Relaxed structures: P6/mmm AlB2(10-11) on R-3m KLaO2(10-14)

9 cells of AlB2(10-11) on 4 of KLaO2(10-14), with [1-543] along [3-2-1-1]; the film is strained by +1.8% and −2.5% in the plane and +0.5% along its normal. The learned potential PET-MAD placed the film on the substrate, for up to three pairs of terminations. DFT then relaxed up to 6 Å on each side of the interface, with the rest of the substrate held and the rest of the film rigid, and the same atoms of each slab alone.

The interface (54 Al, 108 B, 28 K, 28 La and 56 O atoms), relaxed in r2SCAN+rVV10:
274
Lattice="3.7033 7.5034 0 -11.1099 7.5034 0 0 0 43.2" pbc="T T F"
K -3.699 4.115 6.88
K 0.004 4.115 6.88
K -7.402 11.619 6.88
K -3.699 11.619 6.88
La -0.001 0.26 7.041
O -9.26 6.309 6.976
O -5.557 6.309 6.976
O -1.853 6.309 6.976
O 1.85 6.309 6.976
La -7.407 7.763 7.041
La -3.704 7.763 7.041
La -0.001 7.763 7.041
O -1.853 1.926 7.226
O -9.259 9.43 7.226
O -5.556 9.43 7.226
O -1.853 9.43 7.226
O 0.002 0.546 9.376
O -7.405 8.05 9.376
O -3.701 8.05 9.376
O 0.002 8.05 9.376
La -1.855 2.17 9.581
K -5.554 5.883 9.642
K -1.85 5.883 9.642
K 1.853 5.883 9.642
La -9.261 9.673 9.581
La -5.558 9.673 9.581
La -1.855 9.673 9.581
K -5.553 13.386 9.642
O -3.704 3.742 9.822
O -0.001 3.742 9.822
O -7.408 11.245 9.822
O -3.704 11.245 9.822
O -1.852 2.35 12.056
O -9.258 9.854 12.056
O -5.555 9.854 12.056
O -1.852 9.854 12.056
K 0 0.193 12.252
La -3.703 3.944 12.252
La 0 3.944 12.252
K -7.407 7.696 12.252
K -3.703 7.696 12.252
K 0 7.696 12.252
La -7.407 11.448 12.252
La -3.703 11.448 12.252
O -5.555 5.538 12.447
O -1.852 5.538 12.447
O 1.852 5.538 12.447
O -5.555 13.042 12.447
O -3.703 4.178 14.692
O 0 4.178 14.692
O -7.407 11.681 14.692
O -3.703 11.681 14.692
K -1.852 2.02 14.887
La -5.555 5.772 14.887
La -1.852 5.772 14.887
La 1.852 5.772 14.887
K -9.258 9.524 14.887
K -5.555 9.524 14.887
K -1.852 9.524 14.887
La -5.555 13.275 14.887
O -7.407 7.366 15.082
O -3.703 7.366 15.082
O 0 7.366 15.082
O -7.407 14.87 15.082
O -5.555 6.006 17.327
O -1.852 6.005 17.327
O 1.852 6.005 17.327
O -5.555 13.509 17.327
La 0 0.096 17.522
K -3.703 3.848 17.522
K 0 3.848 17.522
La -7.407 7.6 17.522
La -3.703 7.6 17.522
La 0 7.6 17.522
K -7.407 11.351 17.522
K -3.703 11.351 17.522
O -1.852 1.69 17.718
O -9.258 9.194 17.718
O -5.555 9.194 17.718
O -1.852 9.194 17.718
O -0.009 0.314 19.961
O -7.441 7.802 19.953
O -3.655 7.825 19.967
O -0.022 7.865 19.953
K 1.852 5.633 20.085
K -5.593 5.652 20.097
La -9.284 9.397 20.137
La -1.846 1.969 20.152
K -1.805 5.716 20.227
La -5.549 9.399 20.164
La -1.857 9.442 20.157
K -5.571 13.168 20.186
O -0.003 3.532 20.39
O -3.712 3.59 20.431
O -7.388 11.006 20.394
O -3.732 11.029 20.45
O -1.887 2.315 22.458
O -9.293 9.56 22.514
O -5.535 9.648 22.472
O 1.886 5.139 22.599
O -5.597 5.219 22.634
O -1.815 9.701 22.569
K 0.231 7.583 22.719
La 0.082 3.696 22.837
La -3.796 3.783 22.787
K -3.807 7.479 22.832
La -7.5 11.099 22.751
K 3.602 7.417 22.918
K -7.41 7.475 22.889
La -3.666 11.182 22.864
O -1.554 5.555 23.283
O -5.675 12.661 23.405
Al -1.482 6.035 24.954
Al -5.959 12.775 25.131
B -1.983 2.111 25.92
B 0.505 3.792 25.916
B -5.685 4.62 25.947
B -3.331 6.364 25.938
B -0.796 7.955 25.86
B -6.927 8.819 25.945
B -4.47 10.504 25.905
B -8.11 12.973 25.892
Al 0.246 1.616 26.027
B -9.376 7.21 25.953
Al 1.448 7.396 26.043
Al -4.758 8.309 26.031
Al -2.241 9.924 25.957
Al -7.177 6.61 26.118
Al -8.378 10.782 26.101
Al -3.438 4.138 26.172
B -1.09 3.475 26.463
B 1.414 5.124 26.467
B -4.837 5.956 26.534
B -2.336 7.619 26.517
B 0.137 9.269 26.458
B -6.033 10.161 26.484
B -3.562 11.805 26.489
B -7.219 14.28 26.515
B -8.473 8.477 26.556
B 0.768 6.027 27.85
B -1.718 4.362 27.855
B -5.436 6.861 27.892
B 3.23 7.695 27.864
B -2.962 8.546 27.86
B -9.117 9.374 27.896
B -0.483 10.166 27.86
B -6.653 11.038 27.874
B -4.185 12.706 27.882
Al 0.549 3.775 28.114
Al -3.08 6.239 28.137
Al -9.293 7.045 28.147
Al -0.657 7.847 28.082
Al -4.39 10.444 28.121
Al -8.009 12.899 28.126
Al -1.89 2.067 28.153
Al -5.609 4.57 28.176
Al -6.822 8.761 28.177
B 0.448 1.476 28.547
B -0.783 5.634 28.541
B -4.5 8.149 28.54
B -2.026 9.806 28.542
B -3.25 3.946 28.553
B -6.958 6.47 28.58
B 1.694 7.298 28.55
B -8.187 10.639 28.573
B -5.724 12.31 28.561
B -0.161 2.375 29.898
B -3.86 4.864 29.898
B -1.383 6.532 29.913
B -7.567 7.372 29.915
B 1.08 8.202 29.901
B -5.094 9.043 29.901
B -2.627 10.705 29.903
B -8.798 11.546 29.908
B -6.325 13.203 29.922
Al -1.554 4.244 30.201
Al 0.913 5.909 30.192
Al -5.259 6.752 30.21
Al 3.38 7.583 30.205
Al -2.79 8.418 30.196
Al -8.976 9.255 30.216
Al -0.329 10.068 30.204
Al -6.497 10.917 30.208
Al -4.037 12.579 30.21
B -1.696 1.986 30.578
B 0.773 3.653 30.578
B -5.399 4.487 30.578
B -2.93 6.154 30.578
B -9.102 6.988 30.578
B -0.461 7.822 30.578
B -6.634 8.655 30.578
B -4.165 10.323 30.578
B -7.868 12.824 30.578
B -2.337 2.843 31.934
B 0.132 4.511 31.934
B -6.04 5.345 31.934
B 2.601 6.178 31.934
B -3.571 7.012 31.934
B -9.743 7.846 31.934
B -1.102 8.679 31.934
B -7.274 9.513 31.934
B -4.805 11.181 31.934
Al -0.022 2.225 32.273
Al -3.726 4.726 32.273
Al -1.257 6.394 32.273
Al -7.429 7.228 32.273
Al 1.212 8.061 32.273
Al -4.96 8.895 32.273
Al -2.491 10.562 32.273
Al -8.663 11.396 32.273
Al -6.194 13.064 32.273
B -1.408 4.115 32.618
B 1.061 5.782 32.618
B -5.112 6.616 32.618
B 3.529 7.45 32.618
B -2.643 8.283 32.618
B -8.815 9.117 32.618
B -0.174 9.951 32.618
B -6.346 10.785 32.618
B -3.877 12.452 32.618
B -0.8 0.843 33.963
B -4.503 3.344 33.963
B -2.034 5.012 33.963
B -8.206 5.845 33.963
B 0.435 6.679 33.963
B -5.737 7.513 33.963
B -3.268 9.18 33.963
B -9.441 10.014 33.963
B -6.972 11.681 33.963
Al -2.159 2.719 34.278
Al 0.31 4.386 34.278
Al -5.862 5.22 34.278
Al 2.779 6.054 34.278
Al -3.393 6.888 34.278
Al -9.565 7.721 34.278
Al -0.924 8.555 34.278
Al -7.096 9.389 34.278
Al -4.627 11.056 34.278
B 0.122 2.124 34.611
B -3.582 4.625 34.611
B -1.113 6.293 34.611
B -7.285 7.127 34.611
B 1.356 7.96 34.611
B -4.816 8.794 34.611
B -2.347 10.461 34.611
B -8.52 11.295 34.611
B -6.051 12.963 34.611
B -0.49 3.011 35.994
B 1.979 4.679 35.994
B -4.193 5.513 35.994
B -1.724 7.18 35.994
B -7.897 8.014 35.994
B 0.744 8.848 35.994
B -5.428 9.681 35.994
B -2.959 11.349 35.994
B -6.662 13.85 35.994
Al -0.573 0.689 36.379
Al -4.277 3.19 36.379
Al -1.808 4.857 36.379
Al -7.98 5.691 36.379
Al 0.661 6.525 36.379
Al -5.511 7.359 36.379
Al -3.042 9.026 36.379
Al -9.214 9.86 36.379
Al -6.745 11.527 36.379
B -2.065 2.676 36.512
B 0.404 4.343 36.512
B -5.768 5.177 36.512
B 2.873 6.01 36.512
B -3.3 6.844 36.512
B -9.472 7.678 36.512
B -0.831 8.511 36.512
B -7.003 9.345 36.512
B -4.534 11.013 36.512

The strained slab of P6/mmm AlB2(10-11) alone (54 Al and 108 B atoms), relaxed in r2SCAN+rVV10:
162
Lattice="3.7033 7.5034 0 -11.1099 7.5034 0 0 0 24" pbc="T T F"
Al 0.172 1.593 6.659
B -2.016 2.125 6.682
B 0.452 3.792 6.682
Al -3.531 4.094 6.659
B -5.72 4.626 6.682
Al -1.062 5.761 6.659
B -3.251 6.294 6.682
Al -7.235 6.595 6.659
B -9.423 7.127 6.682
Al 1.407 7.429 6.659
B -0.782 7.962 6.683
Al -4.766 8.263 6.659
B -6.955 8.795 6.683
Al -2.297 9.93 6.659
B -4.486 10.463 6.683
Al -8.469 10.764 6.659
Al -6 12.431 6.659
B -8.189 12.964 6.683
B -1.109 3.446 7.248
B 1.36 5.113 7.248
B -4.813 5.947 7.248
B -2.344 7.614 7.248
B -8.517 8.448 7.248
B 0.126 9.282 7.248
B -6.047 10.115 7.248
B -3.578 11.783 7.248
B -7.281 14.285 7.248
B -1.739 4.362 8.606
B 0.73 6.03 8.606
B -5.443 6.864 8.606
B 3.198 7.697 8.606
B -2.973 8.531 8.606
B -9.145 9.365 8.606
B -0.505 10.198 8.606
B -6.676 11.032 8.605
B -4.209 12.699 8.606
Al -1.912 2.068 8.898
Al 0.557 3.736 8.898
Al -5.615 4.57 8.898
Al -3.146 6.237 8.898
Al -9.318 7.071 8.898
Al -0.677 7.905 8.898
Al -6.849 8.738 8.898
Al -4.38 10.406 8.898
Al -8.084 12.907 8.898
B 0.429 1.464 9.29
B -3.275 3.965 9.291
B -0.805 5.633 9.291
B -6.978 6.466 9.291
B 1.663 7.3 9.291
B -4.509 8.134 9.291
B -2.04 9.802 9.291
B -8.212 10.636 9.291
B -5.744 12.303 9.291
B -0.181 2.365 10.644
B -3.885 4.866 10.644
B -1.416 6.533 10.644
B -7.588 7.367 10.644
B 1.053 8.201 10.644
B -5.119 9.034 10.644
B -2.65 10.702 10.644
B -8.822 11.536 10.644
B -6.354 13.203 10.644
Al -1.584 4.245 10.946
Al 0.885 5.912 10.946
Al -5.288 6.746 10.946
Al 3.353 7.58 10.946
Al -2.819 8.414 10.946
Al -8.991 9.247 10.946
Al -0.35 10.081 10.946
Al -6.522 10.915 10.946
Al -4.053 12.582 10.946
B -1.722 1.983 11.319
B 0.747 3.651 11.319
B -5.425 4.485 11.319
B -2.956 6.152 11.319
B -9.128 6.986 11.319
B -0.487 7.819 11.319
B -6.66 8.653 11.319
B -4.191 10.321 11.319
B -7.894 12.822 11.319
B -2.362 2.841 12.675
B 0.106 4.508 12.675
B -6.066 5.342 12.675
B 2.575 6.176 12.675
B -3.597 7.01 12.675
B -9.769 7.843 12.675
B -1.128 8.677 12.675
B -7.3 9.511 12.675
B -4.831 11.178 12.675
Al -0.048 2.223 13.014
Al -3.752 4.724 13.014
Al -1.283 6.391 13.014
Al -7.455 7.225 13.014
Al 1.186 8.059 13.014
Al -4.986 8.893 13.014
Al -2.517 10.56 13.014
Al -8.689 11.394 13.014
Al -6.22 13.061 13.014
B -1.434 4.112 13.358
B 1.035 5.78 13.358
B -5.138 6.614 13.358
B 3.504 7.447 13.358
B -2.669 8.281 13.358
B -8.841 9.115 13.358
B -0.2 9.948 13.358
B -6.372 10.782 13.358
B -3.903 12.45 13.358
B -0.826 0.841 14.704
B -4.529 3.342 14.704
B -2.06 5.009 14.704
B -8.232 5.843 14.704
B 0.409 6.677 14.704
B -5.763 7.511 14.704
B -3.294 9.178 14.704
B -9.467 10.012 14.704
B -6.998 11.679 14.704
Al -2.184 2.717 15.019
Al 0.285 4.384 15.019
Al -5.888 5.218 15.019
Al 2.753 6.051 15.019
Al -3.419 6.885 15.019
Al -9.591 7.719 15.019
Al -0.95 8.553 15.019
Al -7.122 9.386 15.019
Al -4.653 11.054 15.019
B 0.096 2.122 15.352
B -3.608 4.623 15.352
B -1.139 6.291 15.352
B -7.311 7.124 15.352
B 1.33 7.958 15.352
B -4.842 8.792 15.352
B -2.373 10.459 15.352
B -8.545 11.293 15.352
B -6.077 12.96 15.352
B -0.516 3.009 16.735
B 1.953 4.677 16.735
B -4.219 5.51 16.735
B -1.75 7.178 16.735
B -7.923 8.011 16.735
B 0.719 8.845 16.735
B -5.454 9.679 16.735
B -2.985 11.346 16.735
B -6.688 13.847 16.735
Al -0.599 0.686 17.12
Al -4.302 3.188 17.12
Al -1.833 4.855 17.12
Al -8.006 5.689 17.12
Al 0.635 6.522 17.12
Al -5.537 7.356 17.12
Al -3.068 9.024 17.12
Al -9.24 9.857 17.12
Al -6.771 11.525 17.12
B -2.091 2.673 17.253
B 0.378 4.341 17.253
B -5.794 5.174 17.253
B 2.847 6.008 17.253
B -3.325 6.842 17.253
B -9.498 7.675 17.253
B -0.857 8.509 17.253
B -7.029 9.343 17.253
B -4.56 11.01 17.253
